Relaxed point defects in Bi3O2Se3 (I4/mmm)

Each is one defect in a periodic cell, named by the atoms that it adds and removes. Nearby atoms may have rearranged, and its site needn't be the most stable one. Unless it was free, the lattice is the bulk crystal's, which may come from another functional.

O in place of one Se atom (Bi48O33Se47, charge +2), loosely relaxed in r2SCAN+rVV10:
128
Lattice="8.0349 -8.0349 0 8.0349 8.0349 0 6.0262 2.0087 22.3652" pbc="T T T"
Se 10.922 -2.003 0.485
Se 13.505 -2.003 0.951
Se 10.047 -6.078 1.197
Se 6.081 -2.004 1.179
Se 6.037 1.964 1.182
Se 10.042 2.074 1.194
Se 14.069 2.072 1.181
Se 9.983 6.035 1.163
Bi 4.022 -0.042 2.609
Bi 16.084 0.052 2.648
Bi 8.051 3.982 2.648
Bi 12.054 4.073 2.608
Bi 12.045 -4.21 2.681
Bi 8.012 -4.063 2.653
Bi 8.012 0.057 2.652
Bi 12.043 0.206 2.679
O 12.039 -2.003 3.68
O 8.033 -6.015 3.845
O 6.077 -4.001 3.838
O 8.104 -2.003 3.805
O 1.957 -0.005 3.839
O 6.079 -0.007 3.839
O 8.033 2.009 3.842
O 9.991 4.033 3.841
O 7.966 6.034 3.801
O 10.064 -4.06 3.86
O 4.015 -2.003 3.866
O 10.062 0.051 3.859
O 14.04 0.062 3.866
O 4.018 1.925 3.893
O 12.05 2.105 3.891
O 6.009 3.966 3.866
Bi 10.085 -2.004 5.012
Bi 14.021 -2.003 5.014
Bi 6.066 -2.003 5.103
Bi 10.013 6.033 5.098
Bi 10.042 -6.046 5.16
Bi 6.034 2 5.166
Bi 10.04 2.038 5.159
Bi 14.066 2.027 5.164
Se 8.054 -4.006 6.532
Se 12.059 -4.042 6.53
Se 4.018 -0.029 6.534
Se 8.054 -0.007 6.533
Se 12.05 0.025 6.527
Se 16.047 -0.006 6.529
Se 8.016 4.031 6.53
Se 12.045 4.045 6.533
Bi 8.036 -4.02 9.188
Bi 12.059 -4.025 9.189
Bi 4.023 0.001 9.198
Bi 8.035 0.006 9.19
Bi 12.059 0.01 9.186
Bi 16.059 0.008 9.191
Bi 8.025 4.011 9.191
Bi 12.057 4.016 9.197
Se 10.044 -6.03 9.711
Se 6.025 -2.013 9.728
Se 10.042 -2.01 9.734
Se 14.06 -2.011 9.73
Se 6.025 2.006 9.721
Se 10.041 2.007 9.717
Se 14.062 2.007 9.716
Se 10.04 6.023 9.721
Se 12.046 -4.014 12.618
Se 8.028 0 12.625
Se 12.045 0 12.617
Se 16.068 0.001 12.612
Se 8.029 4.019 12.623
Se 12.046 4.019 12.62
Se 16.066 4.021 12.622
Se 12.046 8.034 12.623
Bi 10.036 -2.01 13.194
Bi 14.05 -2.004 13.196
Bi 6.012 2.011 13.19
Bi 10.035 2.006 13.191
Bi 14.051 2.001 13.193
Bi 18.073 2.014 13.184
Bi 10.036 6.019 13.188
Bi 14.048 6.022 13.196
Se 10.021 -2.01 15.846
Se 14.042 -2.002 15.839
Se 6.022 2.022 15.838
Se 10.023 2 15.844
Se 14.043 1.998 15.836
Se 18.075 2.009 15.832
Se 10.04 6.021 15.834
Se 14.058 6.011 15.842
Bi 12.018 -4.044 17.266
Bi 8.029 -0.005 17.298
Bi 12.025 -0.005 17.286
Bi 16.037 -0.004 17.313
Bi 8.05 4.043 17.275
Bi 12.016 4.036 17.267
Bi 16.085 3.984 17.273
Bi 12.081 8.031 17.289
O 14.054 -3.972 18.541
O 12.052 -2.016 18.543
O 10.021 -0.005 18.547
O 14.046 -0.004 18.54
O 18.095 -0.003 18.517
O 8.023 2.028 18.517
O 12.051 2.008 18.543
O 20.097 2.022 18.515
O 10.032 4.027 18.535
O 14.052 3.963 18.539
O 18.067 3.999 18.532
O 12.06 6.007 18.515
O 16.057 5.997 18.518
O 16.079 -1.987 18.555
O 16.078 1.979 18.554
O 14.043 8.03 18.574
Bi 13.992 -2.031 19.735
Bi 13.99 2.022 19.734
Bi 18.066 1.963 19.735
Bi 6.053 2.059 19.738
Bi 14.086 5.964 19.738
Bi 10.031 6.065 19.737
Bi 10.017 -2.034 19.769
Bi 10.016 2.022 19.77
O 16.951 0.001 21.115
Se 12.052 -4.009 21.203
Se 8.035 -0.007 21.188
Se 12.043 -0.004 21.205
Se 16.079 3.949 21.22
Se 12.05 4.002 21.203
Se 8.047 4.078 21.224
Se 12.193 8.034 21.158

O in place of one Se atom (Bi48O33Se47, charge -2), loosely relaxed in r2SCAN+rVV10:
128
Lattice="8.0349 -8.0349 0 8.0349 8.0349 0 6.0262 2.0087 22.3652" pbc="T T T"
Se 10.044 -1.983 1.114
Se 10.043 -6.004 1.219
Se 6.028 -1.987 1.21
Se 14.057 -1.983 1.208
Se 10.041 2.005 1.193
Se 5.996 2.051 1.179
Se 14.092 2.052 1.179
Se 10.043 6.044 1.201
Bi 11.961 -3.911 2.549
Bi 8.124 -3.913 2.55
Bi 8.121 -0.077 2.557
Bi 11.967 -0.074 2.556
Bi 4.028 0.033 2.61
Bi 16.058 0.034 2.611
Bi 8.019 4.018 2.609
Bi 12.066 4.018 2.61
O 8.046 -6.016 3.829
O 6.015 -3.992 3.842
O 4.011 -1.998 3.835
O 6.013 0 3.844
O 14.072 0.001 3.845
O 4.006 2.019 3.828
O 8.045 2.029 3.826
O 12.042 2.028 3.828
O 6.036 4.043 3.841
O 10.042 4.029 3.847
O 8.039 6.037 3.834
O 10.044 -4.012 3.888
O 8.022 -1.989 3.877
O 12.065 -1.988 3.876
O 2.007 0.009 3.854
O 10.044 0.026 3.882
Bi 6.024 2.023 5.012
Bi 14.061 2.022 5.014
Bi 10.043 -6.023 5.068
Bi 6.01 -1.994 5.065
Bi 10.042 -1.994 5.103
Bi 14.074 -1.994 5.067
Bi 10.042 2.035 5.065
Bi 10.041 6.038 5.061
Se 8.033 -4.004 6.545
Se 12.049 -4.004 6.546
Se 8.033 0.013 6.54
Se 12.05 0.011 6.547
Se 4.008 0.01 6.553
Se 16.074 0.007 6.558
Se 8.035 4.033 6.555
Se 12.043 4.033 6.554
Bi 8.038 -4.018 9.185
Bi 12.052 -4.014 9.186
Bi 4.011 0.005 9.191
Bi 8.04 0.007 9.178
Bi 12.053 0.007 9.186
Bi 16.074 0.005 9.198
Bi 8.04 4.024 9.193
Bi 12.048 4.02 9.194
Se 10.044 -6.024 9.744
Se 6.026 -2.008 9.726
Se 10.043 -2.009 9.723
Se 14.062 -2.008 9.747
Se 6.027 2.009 9.739
Se 10.044 2.009 9.741
Se 14.061 2.009 9.742
Se 10.042 6.028 9.763
Se 12.058 -4.008 12.633
Se 8.031 0.01 12.612
Se 12.057 0.009 12.634
Se 16.067 0.01 12.636
Se 8.033 4.034 12.641
Se 12.044 4.03 12.636
Se 12.045 8.044 12.635
Se 16.066 4.021 12.651
Bi 10.047 -1.998 13.171
Bi 6.028 2.017 13.198
Bi 10.039 2.016 13.197
Bi 14.049 2.021 13.222
Bi 18.085 2.021 13.221
Bi 14.055 6.036 13.174
Bi 14.066 -1.998 13.257
Bi 10.033 6.036 13.26
Se 10.062 -1.967 15.803
Se 6.045 2.003 15.834
Se 10.025 2.006 15.835
Se 18.087 1.996 15.848
Se 14.048 6.063 15.805
Se 14.062 -2.033 15.876
Se 14.053 1.999 15.851
Se 10.039 5.999 15.88
Bi 11.987 -4.075 17.333
Bi 8.037 0.01 17.33
Bi 12.042 0.012 17.303
Bi 8.037 3.994 17.327
Bi 12.122 3.958 17.333
Bi 16.071 4.089 17.252
Bi 12.066 8.044 17.302
Bi 16.071 -0.087 17.699
O 16.072 2.224 18.417
O 12.025 1.99 18.531
O 20.114 1.989 18.532
O 14.074 4.068 18.522
O 18.067 4.068 18.52
O 14.042 -4.04 18.582
O 16.07 -2.156 18.611
O 12.054 -2.047 18.564
O 10.051 -0.028 18.559
O 13.91 -0.049 18.556
O 18.231 -0.048 18.553
O 8.036 1.992 18.56
O 10.063 3.995 18.583
O 12.054 5.988 18.564
O 16.072 6.037 18.556
O 14.056 8.007 18.558
Bi 10.054 -2.063 19.763
Bi 13.998 -2.119 19.824
Bi 14.295 1.797 19.837
Bi 17.854 1.8 19.835
Bi 5.981 1.974 19.782
Bi 10.092 1.974 19.781
Bi 10.111 5.916 19.824
Bi 14.055 5.972 19.763
O 16.073 0.326 19.978
Se 12.047 -4.047 21.203
Se 8.035 -0.012 21.226
Se 12.166 0.012 21.241
Se 16.07 3.943 21.219
Se 12.065 3.985 21.201
Se 8.039 4.061 21.249
Se 11.943 8.044 21.237

O in place of one Se atom (Bi48O33Se47, charge -1, atomic moments summing to 0.7 μB), loosely relaxed in r2SCAN+rVV10:
128
Lattice="8.0349 -8.0349 0 8.0349 8.0349 0 6.0262 2.0087 22.3652" pbc="T T T"
Se 10.042 -6.023 1.17
Se 6.023 -2.004 1.171
Se 10.041 -2.006 1.17
Se 14.058 -2.005 1.169
Se 6.024 2.011 1.17
Se 10.041 2.013 1.17
Se 14.058 2.012 1.169
Se 10.04 6.032 1.169
Bi 8.031 -4.007 2.59
Bi 12.049 -4.007 2.585
Bi 4.014 0.012 2.591
Bi 8.031 0.012 2.598
Bi 12.049 0.011 2.591
Bi 16.066 0.01 2.597
Bi 8.031 4.03 2.593
Bi 12.049 4.029 2.585
O 8.031 -6.018 3.823
O 6.021 -4.009 3.834
O 10.042 -4.01 3.833
O 4.012 -2.004 3.822
O 8.032 -2.003 3.826
O 12.05 -2.004 3.822
O 2.006 0.007 3.837
O 6.021 0.007 3.839
O 10.042 0.007 3.839
O 14.055 0.006 3.837
O 4.015 2.017 3.822
O 8.032 2.016 3.827
O 12.048 2.017 3.821
O 6.022 4.024 3.836
O 10.041 4.024 3.835
O 8.032 6.031 3.825
Bi 10.046 -6.014 5.06
Bi 6.023 -2.005 5.069
Bi 10.038 -2.004 5.068
Bi 14.046 -2.011 5.062
Bi 6.02 2.014 5.068
Bi 10.041 2.014 5.068
Bi 14.05 2.022 5.061
Bi 10.05 6.024 5.061
Se 8.029 -4.008 6.535
Se 4.01 0.013 6.54
Se 8.031 0.01 6.539
Se 12.051 0.012 6.539
Se 16.067 0.013 6.525
Se 8.03 4.028 6.538
Se 12.043 -4.005 6.552
Se 12.045 4.03 6.552
Bi 8.032 -3.98 9.2
Bi 12.063 -3.977 9.229
Bi 4.009 0.029 9.202
Bi 8.031 0.016 9.209
Bi 12.054 0.028 9.201
Bi 16.069 0.054 9.165
Bi 8.032 4.038 9.193
Bi 12.035 4.058 9.226
Se 6.011 -1.973 9.743
Se 10.051 -1.974 9.735
Se 14.091 -1.95 9.741
Se 6.025 2.034 9.737
Se 10.038 2.032 9.738
Se 10.007 6.081 9.742
Se 10.041 -5.977 9.756
Se 14.059 2.057 9.756
Se 12.163 -3.905 12.646
Se 8.033 0.013 12.627
Se 12.092 0.012 12.645
Se 8.03 3.979 12.639
Se 11.94 4.13 12.644
Se 16.068 4.085 12.628
Se 12.004 8.044 12.645
Bi 14.207 -1.961 13.141
O 16.07 0.558 13.051
Bi 9.891 6.072 13.139
Bi 10.086 -2.067 13.173
Bi 14.285 1.809 13.156
Bi 17.852 1.812 13.153
Bi 5.986 1.947 13.181
Bi 10.077 1.947 13.183
Bi 14.017 5.968 13.174
Se 10.045 -2.059 15.838
Se 14.063 -2.054 15.803
Se 6.02 1.959 15.834
Se 10.048 1.961 15.837
Se 14.074 1.963 15.831
Se 18.06 1.965 15.828
Se 10.036 5.98 15.803
Se 14.06 5.977 15.837
Bi 12.044 -4.048 17.276
Bi 8.033 -0.038 17.28
Bi 12.06 -0.03 17.275
Bi 16.067 -0.008 17.263
Bi 8.033 4.002 17.277
Bi 12.058 3.988 17.276
Bi 16.069 3.966 17.274
Bi 12.042 8.006 17.275
O 14.06 -4.052 18.528
O 16.068 -2.051 18.514
O 12.056 -2.046 18.515
O 10.044 -0.037 18.53
O 14.057 -0.037 18.534
O 18.077 -0.037 18.533
O 8.033 1.97 18.517
O 12.051 1.97 18.518
O 16.068 1.972 18.53
O 20.085 1.97 18.518
O 10.04 3.983 18.528
O 14.053 3.979 18.534
O 18.081 3.979 18.534
O 12.045 5.989 18.515
O 16.068 5.994 18.524
O 14.055 7.999 18.53
Bi 10.04 -2.048 19.746
Bi 14.062 -2.047 19.743
Bi 6.027 1.969 19.744
Bi 10.04 1.969 19.744
Bi 10.039 5.988 19.743
Bi 14.061 5.987 19.746
Bi 14.054 1.968 19.753
Bi 18.081 1.967 19.752
Se 12.053 -4.05 21.191
Se 8.037 -0.034 21.191
Se 12.048 -0.033 21.193
Se 16.071 -0.032 21.192
Se 8.037 3.984 21.192
Se 12.054 3.985 21.192
Se 16.071 3.986 21.191
Se 12.055 8.001 21.191

O in place of one Se atom (Bi48O33Se47, charge +1, atomic moments summing to 0.7 μB), relaxed in r2SCAN+rVV10:
128
Lattice="8.0349 -8.0349 0 8.0349 8.0349 0 6.0262 2.0087 22.3652" pbc="T T T"
Se 10.039 -1.595 0.479
Se 10.041 1.924 1.127
Se 10.033 -5.987 1.18
Se 5.977 -1.976 1.188
Se 14.091 -1.983 1.192
Se 5.997 2.042 1.178
Se 14.074 2.039 1.174
Se 10.036 6.016 1.178
Bi 7.979 -4.017 2.611
Bi 12.089 -4.017 2.611
Bi 3.985 0.024 2.593
Bi 7.955 0.023 2.593
Bi 12.117 0.025 2.596
Bi 16.083 0.023 2.593
Bi 8.024 4.042 2.608
Bi 12.046 4.042 2.606
O 8.03 -5.969 3.81
O 6.034 -4.002 3.825
O 10.035 -3.966 3.796
O 4.01 -2.008 3.821
O 8.027 -1.98 3.791
O 12.046 -1.98 3.793
O 2.001 0.023 3.848
O 5.984 0.023 3.848
O 10.036 0.009 3.751
O 14.088 0.022 3.848
O 8.009 2.022 3.827
O 12.066 2.02 3.826
O 4.009 2.067 3.81
O 6.003 4.033 3.824
O 10.037 4.014 3.828
O 8.031 6.026 3.822
Bi 10.034 -1.974 5.009
Bi 10.033 2.004 5.036
Bi 10.034 -5.975 5.066
Bi 6.006 -1.976 5.085
Bi 14.062 -1.978 5.085
Bi 6.019 2.028 5.099
Bi 14.051 2.028 5.099
Bi 10.035 6.036 5.074
Se 8.029 -4 6.52
Se 12.039 -3.999 6.521
Se 4.004 0.014 6.519
Se 8.017 0.016 6.518
Se 12.058 0.014 6.516
Se 16.07 0.012 6.517
Se 8.022 4.03 6.52
Se 12.048 4.029 6.521
Bi 8.037 -4.011 9.172
Bi 12.05 -4.01 9.175
Bi 4.017 0.01 9.179
Bi 8.032 0.011 9.173
Bi 12.055 0.01 9.173
Bi 16.068 0.01 9.175
Bi 8.031 4.023 9.177
Bi 12.055 4.021 9.179
Se 10.043 -6.029 9.728
Se 6.027 -2.011 9.73
Se 10.043 -2.009 9.737
Se 14.062 -2.01 9.729
Se 6.026 2.005 9.731
Se 10.043 2.005 9.727
Se 14.063 2.006 9.73
Se 10.042 6.024 9.725
Se 12.053 -4.02 12.631
Se 8.035 -0.005 12.635
Se 12.052 -0.004 12.627
Se 16.07 -0.002 12.632
Se 8.035 4.014 12.634
Se 12.051 4.016 12.631
Se 16.07 4.016 12.636
Se 12.053 8.031 12.629
Bi 10.051 -2.027 13.203
Bi 14.063 -2.023 13.209
Bi 6.021 1.996 13.195
Bi 10.051 1.994 13.194
Bi 14.054 1.999 13.194
Bi 18.087 1.998 13.196
Bi 10.044 6.013 13.208
Bi 14.057 6.009 13.203
Se 14.075 1.992 15.848
Se 18.084 1.989 15.847
Se 10.065 -2.028 15.853
Se 14.076 -2.044 15.853
Se 6.027 1.979 15.852
Se 10.063 1.978 15.851
Se 10.048 5.992 15.851
Se 14.059 6.013 15.853
Bi 12.027 -4.079 17.302
Bi 16.081 -0.068 17.339
Bi 8.045 -0.025 17.308
Bi 12.083 -0.007 17.312
Bi 8.046 3.969 17.302
Bi 12.101 3.952 17.306
Bi 16.076 4.011 17.314
Bi 12.04 8.022 17.31
O 16.077 -2.056 18.547
O 10.068 -0.032 18.545
O 8.044 1.972 18.547
O 12.073 1.976 18.549
O 16.079 1.99 18.543
O 14.052 8.004 18.543
O 14.062 -4.045 18.566
O 12.1 -2.043 18.556
O 14.099 -0.025 18.593
O 18.058 -0.026 18.588
O 20.074 1.975 18.552
O 10.057 3.992 18.567
O 14.072 4 18.558
O 18.084 3.994 18.559
O 12.021 5.994 18.557
O 16.08 6.006 18.557
Bi 14.047 -2.105 19.761
Bi 10.073 -2.033 19.771
Bi 14.154 1.935 19.813
Bi 18.025 1.945 19.8
Bi 6.02 1.952 19.781
Bi 10.076 1.954 19.781
Bi 10.078 5.932 19.761
Bi 14.052 6.001 19.772
O 16.059 0.75 21.106
Se 12.064 -4.042 21.201
Se 8.04 -0.024 21.204
Se 12.126 -0.008 21.221
Se 8.039 3.988 21.21
Se 12.055 3.993 21.204
Se 16.08 4.077 21.186
Se 11.995 8.024 21.224

One interstitial O atom (Bi48O33Se48, charge -2), relaxed in r2SCAN+rVV10:
129
Lattice="8.0349 -8.0349 0 8.0349 8.0349 0 6.0262 2.0087 22.3652" pbc="T T T"
Se 6.036 -2.453 1.093
Se 10.064 -2.476 1.088
Se 14.069 1.526 1.092
Se 2 1.553 1.099
Se 6.035 1.554 1.098
Se 10.071 1.555 1.101
Se 6.036 5.553 1.128
Se 10.044 5.557 1.084
Bi 8.042 -4.636 2.547
Bi 4.013 -0.594 2.54
Bi 8.054 -0.591 2.538
Bi 12.065 3.398 2.546
Bi 12.103 -0.647 2.59
Bi 4.028 3.425 2.592
Bi 8.036 3.426 2.592
Bi 8.002 7.385 2.593
O 6.033 -0.466 3.746
O 8.03 -6.514 3.792
O 6.035 -4.49 3.792
O 10.014 -4.497 3.764
O 4.031 -2.486 3.771
O 8.036 -2.486 3.77
O 12.006 -2.527 3.785
O 2.011 -0.49 3.781
O 10.057 -0.487 3.774
O 14.071 -0.431 3.779
O 3.995 1.491 3.779
O 8.07 1.492 3.777
O 12.076 1.519 3.79
O 6.031 3.473 3.791
O 10.09 3.537 3.762
O 8.098 5.507 3.785
Bi 10.026 -6.636 5.032
Bi 6.034 -2.602 5.021
Bi 10.042 -2.587 4.992
Bi 6.029 1.395 5.009
Bi 10.071 1.399 5.024
Bi 14.067 1.397 5.029
Bi 10.058 5.443 4.992
Bi 14.063 -2.784 5.332
Se 11.935 -4.585 6.344
Se 8.154 3.452 6.35
Se 8.027 -4.422 6.523
Se 4.011 -0.403 6.549
Se 8.054 -0.404 6.542
Se 12.074 3.611 6.525
Se 12.057 -0.439 6.6
Se 16.068 -0.44 6.608
O 14.057 -2.901 7.7
Bi 12.313 -3.605 8.792
Bi 7.758 4.435 8.795
Bi 8.093 -3.856 9.117
Bi 8.033 0.206 9.14
Bi 11.992 4.178 9.12
Bi 4.01 0.204 9.153
Bi 12.015 0.236 9.217
Bi 16.091 0.237 9.231
Se 10.092 -5.623 9.792
Se 6.025 -1.642 9.836
Se 9.988 2.401 9.787
Se 6.02 2.472 9.792
Se 10.01 -1.615 9.871
Se 14.059 2.391 9.856
Se 10.058 6.412 9.876
Se 14.053 -1.444 10.272
Se 12.062 -3.604 12.616
Se 8.009 0.38 12.638
Se 8.01 4.427 12.63
Se 12.049 4.38 12.64
Se 16.067 4.386 12.643
Se 12.062 8.414 12.645
Se 12.013 0.401 12.709
Se 16.1 0.392 12.711
Bi 10.043 -1.7 13.191
Bi 6.021 2.34 13.182
Bi 10.013 2.329 13.175
Bi 14.059 2.313 13.201
Bi 18.096 2.331 13.171
Bi 10.039 6.33 13.192
Bi 14.057 6.334 13.179
Bi 14.051 -1.686 13.27
Se 6.024 2.294 15.842
Se 10.031 2.29 15.839
Se 18.085 2.285 15.84
Se 14.061 6.292 15.842
Se 10.046 -1.738 15.853
Se 14.06 2.272 15.856
Se 10.037 6.296 15.855
Se 14.052 -1.742 15.954
Bi 12.057 -3.697 17.314
Bi 8.037 0.322 17.308
Bi 12.051 0.315 17.312
Bi 16.071 0.316 17.314
Bi 8.025 4.342 17.309
Bi 12.046 4.339 17.306
Bi 16.078 4.335 17.305
Bi 12.049 8.357 17.313
O 10.035 0.275 18.549
O 8.028 2.275 18.547
O 12.045 2.282 18.546
O 16.071 2.281 18.548
O 14.058 4.293 18.546
O 12.048 6.298 18.546
O 16.067 6.297 18.541
O 14.055 8.308 18.549
O 14.056 -3.752 18.563
O 12.038 -1.732 18.557
O 16.075 -1.734 18.56
O 14.055 0.285 18.561
O 18.079 0.273 18.554
O 20.084 2.274 18.554
O 10.042 4.295 18.554
O 18.07 4.289 18.555
Bi 10.038 -1.622 19.79
Bi 14.056 -1.618 19.792
Bi 6.024 2.395 19.796
Bi 10.04 2.397 19.786
Bi 14.055 2.4 19.786
Bi 18.07 2.399 19.794
Bi 10.039 6.41 19.791
Bi 14.058 6.412 19.782
Se 12.05 -3.785 21.229
Se 16.063 -3.792 21.225
Se 8.037 0.232 21.217
Se 12.051 0.234 21.218
Se 16.057 0.227 21.218
Se 12.049 4.246 21.223
Se 16.067 4.249 21.229
Se 20.086 0.222 21.257

One interstitial O atom (Bi48O33Se48), loosely relaxed in r2SCAN+rVV10:
129
Lattice="8.0349 -8.0349 0 8.0349 8.0349 0 6.0262 2.0087 22.3652" pbc="T T T"
Se 6.917 6.007 0.666
Se 10.226 -6.039 1.166
Se 6.211 -2.035 1.171
Se 10.203 -2.038 1.168
Se 14.22 1.918 1.169
Se 10.221 1.973 1.167
Se 6.184 2.063 1.165
Se 10.325 6.007 1.176
O 13.675 -2.037 1.889
Bi 8.263 -4.035 2.621
Bi 12.323 -3.946 2.621
Bi 12.326 -0.123 2.615
Bi 4.257 0.004 2.612
Bi 8.261 -0.036 2.62
Bi 16.367 0.054 2.635
Bi 8.328 3.918 2.637
Bi 12.289 3.961 2.614
O 4.173 -2.028 3.826
O 8.174 -2.03 3.839
O 8.233 6.009 3.822
O 8.203 -6.033 3.855
O 6.191 -4.043 3.861
O 10.194 -4.016 3.868
O 12.161 -2.029 3.926
O 2.207 0.009 3.863
O 6.191 -0.011 3.86
O 10.195 -0.042 3.864
O 14.244 0 3.856
O 4.184 2.012 3.852
O 8.204 1.976 3.853
O 12.22 1.966 3.851
O 6.209 3.979 3.859
O 10.24 3.971 3.864
Bi 14.321 -2.028 5.027
Bi 10.273 -6 5.096
Bi 6.2 -2.029 5.079
Bi 10.21 -2.03 5.12
Bi 10.271 1.939 5.094
Bi 6.201 1.997 5.088
Bi 14.237 1.98 5.088
Bi 10.247 6.005 5.074
Se 16.21 -0.027 6.542
Se 8.177 3.996 6.543
Se 8.148 -4.038 6.567
Se 12.19 -4.029 6.569
Se 4.139 -0.02 6.558
Se 8.149 -0.014 6.564
Se 12.189 -0.036 6.564
Se 12.176 4.001 6.56
Bi 8.08 -4.027 9.201
Bi 12.1 -4.036 9.203
Bi 4.07 -0.016 9.191
Bi 8.081 -0.017 9.196
Bi 12.1 -0.01 9.198
Bi 16.114 -0.023 9.174
Bi 8.081 4.007 9.176
Bi 12.105 4.004 9.197
Se 10.063 -6.042 9.759
Se 6.046 -2.019 9.772
Se 10.069 -2.02 9.762
Se 14.082 -2.02 9.774
Se 6.048 1.998 9.762
Se 10.063 2.002 9.757
Se 14.085 1.997 9.765
Se 10.064 6.015 9.767
Se 12.012 -4.014 12.658
Se 7.997 0.004 12.657
Se 12.014 0.002 12.655
Se 16.033 0.004 12.653
Se 7.995 4.022 12.654
Se 12.013 4.018 12.658
Se 16.033 4.018 12.66
Se 12.011 8.041 12.66
Bi 9.979 -2.002 13.206
Bi 14.002 -2.003 13.203
Bi 5.969 2.025 13.199
Bi 9.98 2.022 13.205
Bi 14.002 2.022 13.206
Bi 18.014 2.024 13.204
Bi 9.981 6.028 13.204
Bi 14.003 6.028 13.201
Se 9.904 -1.979 15.841
Se 13.928 -1.981 15.841
Se 5.885 2.028 15.837
Se 9.904 2.017 15.841
Se 13.932 2.021 15.845
Se 17.943 2.029 15.842
Se 9.907 6.045 15.843
Se 13.917 6.046 15.841
Bi 11.853 -3.981 17.29
Bi 7.82 0.02 17.305
Bi 11.858 0.021 17.317
Bi 15.878 0.021 17.315
Bi 7.828 4.027 17.29
Bi 11.851 4.024 17.289
Bi 15.864 4.049 17.29
Bi 11.828 8.056 17.311
O 13.898 -3.998 18.546
O 11.881 -1.985 18.547
O 15.89 -2.003 18.527
O 7.846 2.026 18.534
O 11.88 2.022 18.546
O 15.891 2.04 18.528
O 19.906 2.066 18.5
O 9.872 4.004 18.534
O 13.898 4.037 18.546
O 17.908 4.069 18.534
O 11.87 6.008 18.501
O 15.881 6.044 18.537
O 13.897 8.053 18.531
O 9.873 0.018 18.551
O 13.909 0.019 18.556
O 17.92 0.019 18.565
Bi 5.774 2.05 19.742
Bi 13.811 6.033 19.739
Bi 9.808 -1.975 19.779
Bi 13.837 -1.977 19.79
Bi 9.806 2.025 19.777
Bi 13.837 2.028 19.789
Bi 17.834 2.086 19.766
Bi 9.797 6.001 19.766
Se 19.749 0.028 21.081
Se 11.868 -3.997 21.215
Se 7.84 0.017 21.242
Se 11.879 0.023 21.221
Se 15.908 0.019 21.212
Se 7.836 4.019 21.217
Se 11.867 4.044 21.209
Se 15.876 4.049 21.218

One Se vacancy (Bi48O32Se47), relaxed in r2SCAN+rVV10:
127
Lattice="8.0349 -8.0349 0 8.0349 8.0349 0 6.0262 2.0087 22.3652" pbc="T T T"
Se 10.037 -2.004 0.962
Se 6.022 2.014 1.146
Se 14.059 2.011 1.146
Se 10.041 -6.028 1.172
Se 6.018 -2.005 1.175
Se 14.069 -2.006 1.179
Se 10.042 2.017 1.173
Se 10.041 6.029 1.152
Bi 8.121 -3.926 2.52
Bi 11.965 -3.929 2.522
Bi 8.125 -0.09 2.518
Bi 11.962 -0.086 2.52
Bi 4.031 0.016 2.596
Bi 16.055 0.016 2.597
Bi 8.021 4.006 2.596
Bi 12.064 4.006 2.595
O 8.045 -6.023 3.794
O 6.02 -4.003 3.81
O 10.042 -4.018 3.84
O 4.009 -2.006 3.812
O 8.029 -2.006 3.832
O 12.056 -2.006 3.83
O 2.008 -0.002 3.826
O 6.02 -0.01 3.811
O 10.041 0.005 3.841
O 14.063 -0.01 3.81
O 4.006 2.012 3.795
O 8.045 2.012 3.795
O 12.04 2.012 3.795
O 6.028 4.031 3.809
O 10.043 4.024 3.826
O 8.043 6.028 3.813
Bi 10.042 -6.03 5.037
Bi 6.015 -2.005 5.038
Bi 14.069 -2.006 5.037
Bi 6.026 2.01 4.988
Bi 10.042 2.018 5.036
Bi 14.059 2.011 4.988
Bi 10.042 6.029 5.048
Bi 10.043 -2.007 5.075
Se 8.034 -4.012 6.528
Se 12.051 -4.01 6.528
Se 4.015 0.005 6.535
Se 8.034 0.004 6.532
Se 12.051 0.004 6.529
Se 16.07 0.003 6.534
Se 8.036 4.017 6.535
Se 12.05 4.019 6.535
Bi 8.031 -4.018 9.158
Bi 12.055 -4.018 9.157
Bi 4.02 0.002 9.165
Bi 8.03 0.003 9.162
Bi 12.056 0.002 9.159
Bi 16.067 0.003 9.164
Bi 8.032 4.018 9.164
Bi 12.055 4.017 9.165
Se 10.043 -6.027 9.771
Se 6.024 -2.01 9.776
Se 10.042 -2.01 9.771
Se 14.061 -2.011 9.769
Se 6.024 2.009 9.778
Se 10.043 2.008 9.777
Se 14.06 2.007 9.77
Se 10.043 6.024 9.776
Se 12.049 -4.015 12.665
Se 8.033 0.002 12.675
Se 12.045 0.001 12.662
Se 16.066 0.001 12.659
Se 8.034 4.018 12.671
Se 12.049 4.018 12.669
Se 16.067 4.021 12.667
Se 12.051 8.038 12.668
Bi 10.042 -2.01 13.199
Bi 14.058 -2.008 13.19
Bi 6.022 2.006 13.195
Bi 10.043 2.005 13.199
Bi 14.058 2.003 13.187
Bi 18.075 2.004 13.191
Bi 10.041 6.028 13.192
Bi 14.056 6.026 13.197
Se 14.059 -2.016 15.847
Se 14.058 2.01 15.846
Se 18.082 2.009 15.849
Se 10.048 6.019 15.849
Se 10.049 -2.012 15.858
Se 6.025 2.006 15.859
Se 10.049 2.009 15.86
Se 14.059 6.021 15.86
Bi 12.055 -4.019 17.266
Bi 8.039 0 17.309
Bi 12.068 0.001 17.304
Bi 8.038 4.029 17.304
Bi 12.056 4.015 17.267
Bi 16.075 4.009 17.303
Bi 12.045 8.034 17.303
Bi 16.074 -0.001 17.363
O 12.075 -2.019 18.541
O 8.038 2.015 18.54
O 12.075 2.015 18.542
O 20.07 2.015 18.542
O 12.034 6.018 18.541
O 16.072 6.016 18.541
O 14.054 8.033 18.55
O 14.055 -4.003 18.552
O 16.072 -2.006 18.567
O 10.055 -0.002 18.551
O 14.073 -0.001 18.585
O 18.068 0 18.584
O 16.07 2.002 18.567
O 10.054 4.032 18.552
O 14.054 4 18.552
O 18.088 3.999 18.552
Bi 14.017 -2.059 19.759
Bi 10.04 -2.001 19.793
Bi 6.038 1.998 19.793
Bi 10.04 1.997 19.793
Bi 14.019 2.056 19.76
Bi 18.128 2.054 19.759
Bi 10.093 5.976 19.76
Bi 14.073 6.033 19.793
Se 12.055 -4.016 21.173
Se 8.035 -0.001 21.177
Se 12.066 -0.005 21.205
Se 8.037 4.02 21.2
Se 12.053 4.02 21.173
Se 16.071 4.012 21.2
Se 12.044 8.032 21.205
